Relaxed crystal structures

NpAs2 (P4/nmm), relaxed in PBE:
{"group": "P4/nmm", "origin": 2, "cell": {"a": 3.969, "c": 8.101}, "sites": [["Np", "2c", 0.25, 0.25, 0.2857], ["As", "2a", 0.75, 0.25, 0], ["As", "2c", 0.25, 0.25, 0.6436]]}

Sc2As (P4/nmm), relaxed in PBE:
{"group": "P4/nmm", "origin": 2, "cell": {"a": 4, "c": 7.501}, "sites": [["As", "2c", 0.25, 0.25, 0.2773], ["Sc", "2a", 0.75, 0.25, 0], ["Sc", "2c", 0.25, 0.25, 0.6461]]}

LuScAs (P4/nmm), relaxed in PBE:
{"group": "P4/nmm", "origin": 2, "cell": {"a": 4.079, "c": 7.717}, "sites": [["As", "2c", 0.25, 0.25, 0.2709], ["Sc", "2a", 0.75, 0.25, 0], ["Lu", "2c", 0.25, 0.25, 0.6475]]}

LuZrAs (P4/nmm), relaxed in PBE:
{"group": "P4/nmm", "origin": 2, "cell": {"a": 4.078, "c": 7.76}, "sites": [["As", "2c", 0.25, 0.25, 0.2675], ["Zr", "2a", 0.75, 0.25, 0], ["Lu", "2c", 0.25, 0.25, 0.6431]]}

LiLuAs (P4/nmm), relaxed in PBE:
{"group": "P4/nmm", "origin": 2, "cell": {"a": 3.935, "c": 7.3}, "sites": [["As", "2c", 0.25, 0.25, 0.2435], ["Li", "2a", 0.75, 0.25, 0], ["Lu", "2c", 0.25, 0.25, 0.6432]]}

LiYAs (P4/nmm), relaxed in PBE:
{"group": "P4/nmm", "origin": 2, "cell": {"a": 4.043, "c": 7.264}, "sites": [["As", "2c", 0.25, 0.25, 0.238], ["Li", "2a", 0.75, 0.25, 0], ["Y", "2c", 0.25, 0.25, 0.6499]]}

YNiAs (P4/nmm), relaxed in PBE:
{"group": "P4/nmm", "origin": 2, "cell": {"a": 4.044, "c": 6.613}, "sites": [["As", "2c", 0.25, 0.25, 0.2252], ["Ni", "2a", 0.75, 0.25, 0], ["Y", "2c", 0.25, 0.25, 0.6848]]}

LiSmAs (P4/nmm), relaxed in PBE:
{"group": "P4/nmm", "origin": 2, "cell": {"a": 4.144, "c": 7.203}, "sites": [["As", "2c", 0.25, 0.25, 0.2328], ["Li", "2a", 0.75, 0.25, 0], ["Sm", "2c", 0.25, 0.25, 0.6555]]}

LiTbAs (P4/nmm), relaxed in PBE:
{"group": "P4/nmm", "origin": 2, "cell": {"a": 4.066, "c": 7.218}, "sites": [["As", "2c", 0.25, 0.25, 0.237], ["Li", "2a", 0.75, 0.25, 0], ["Tb", "2c", 0.25, 0.25, 0.6514]]}
